Relaxed surfaces of Bi3AlO6 (Cmc21)

Miller indices refer to the conventional cell with roughly a = 9.2 Å, b = 11.6 Å, c = 5.6 Å. A slab's termination, or an adsorbate's site, needn't be the most stable one. Unless it was free, the lattice is the bulk crystal's, which may come from another functional.

A (110) slab (4 Al, 12 Bi and 24 O atoms), relaxed in r2SCAN+rVV10 with the first 16 atoms held:
40
Lattice="5.5494 0 0 0 7.3241 0 0 0 28.0155" pbc="T T F"
O 4.071 6.269 11.426
O 1.296 6.587 11.681
Bi 2.628 4.59 11.851
O 1.355 2.5 12.436
Al 5.176 2.725 12.616
O 4.39 1.262 13.279
Bi 5.402 6.54 13.412
O 4.521 4.002 13.639
O 1.747 4.924 14.377
Bi 2.628 2.385 14.603
O 1.615 0.34 14.737
Al 2.401 6.201 15.399
O 4.129 6.426 15.58
Bi 5.402 4.336 16.165
O 4.071 2.339 16.335
O 1.296 2.657 16.589
Bi 2.412 0.906 7.574
O 2.032 3.083 7.552
O 1.617 6.115 7.881
Al 2.376 4.597 8.346
O 4.079 4.801 8.704
O 3.993 0.785 8.959
Bi 5.345 2.906 9.048
O 1.287 1.123 9.416
Bi 5.47 6.367 9.546
O 1.4 4.303 9.884
O 4.419 3.005 11.026
Bi 2.695 0.89 11.188
Bi 5.469 0.711 16.827
O 1.644 5.921 16.989
O 4.175 4.623 18.132
Bi 2.695 2.558 18.469
O 4.061 0.478 18.6
Bi 2.57 6.019 18.968
O 1.218 0.817 19.057
O 1.304 4.125 19.312
Al 5.151 4.328 19.67
O 4.392 2.811 20.134
Bi 5.187 0.696 20.442
O 4.807 5.843 20.463

A (110) slab (6 Al, 18 Bi and 36 O atoms), relaxed in r2SCAN+rVV10 with the first 26 atoms held:
60
Lattice="5.5494 0 0 0 7.3241 0 0 0 35.1624" pbc="T T F"
O 4.39 1.262 13.279
Bi 5.402 6.54 13.412
O 4.521 4.002 13.639
O 1.747 4.924 14.377
Bi 2.628 2.385 14.603
O 1.615 0.34 14.737
Al 2.401 6.201 15.399
O 4.129 6.426 15.58
Bi 5.402 4.336 16.165
O 4.071 2.339 16.335
O 1.296 2.657 16.589
Bi 5.478 0.66 16.828
O 1.615 5.874 16.972
O 4.39 4.653 18.191
Bi 2.703 2.543 18.335
O 4.071 0.546 18.573
O 1.296 0.864 18.828
Bi 2.628 6.191 18.997
O 1.355 4.101 19.583
Al 5.176 4.326 19.763
O 4.39 2.863 20.425
Bi 5.402 0.817 20.559
O 4.521 5.603 20.786
O 1.747 6.525 21.524
Bi 2.628 3.987 21.75
O 1.615 1.941 21.884
Bi 2.364 0.988 7.593
O 2.139 3.147 7.588
O 1.529 6.153 7.955
Al 2.337 4.656 8.43
O 4.025 4.894 8.835
O 3.98 0.822 8.913
Bi 5.288 2.954 9.065
O 1.255 1.214 9.445
Bi 5.464 6.414 9.579
O 1.314 4.352 9.923
O 4.445 2.948 11.031
Bi 2.686 0.986 11.208
O 4.045 6.291 11.587
O 1.348 6.612 11.742
Bi 2.599 4.717 11.959
O 1.372 2.42 12.48
Al 5.194 2.705 12.626
Al 2.42 0.498 22.536
O 4.146 0.782 22.683
Bi 5.374 5.81 23.203
O 4.122 3.915 23.42
O 1.27 4.236 23.575
Bi 5.461 2.217 23.955
O 1.671 0.255 24.131
O 4.088 6.175 25.239
Bi 2.69 4.113 25.583
O 4.029 1.989 25.717
Bi 2.513 0.249 26.097
O 1.205 2.381 26.249
O 1.25 5.633 26.327
Al 5.112 5.871 26.732
O 4.303 4.374 27.207
O 4.914 0.056 27.575
Bi 5.138 2.215 27.57
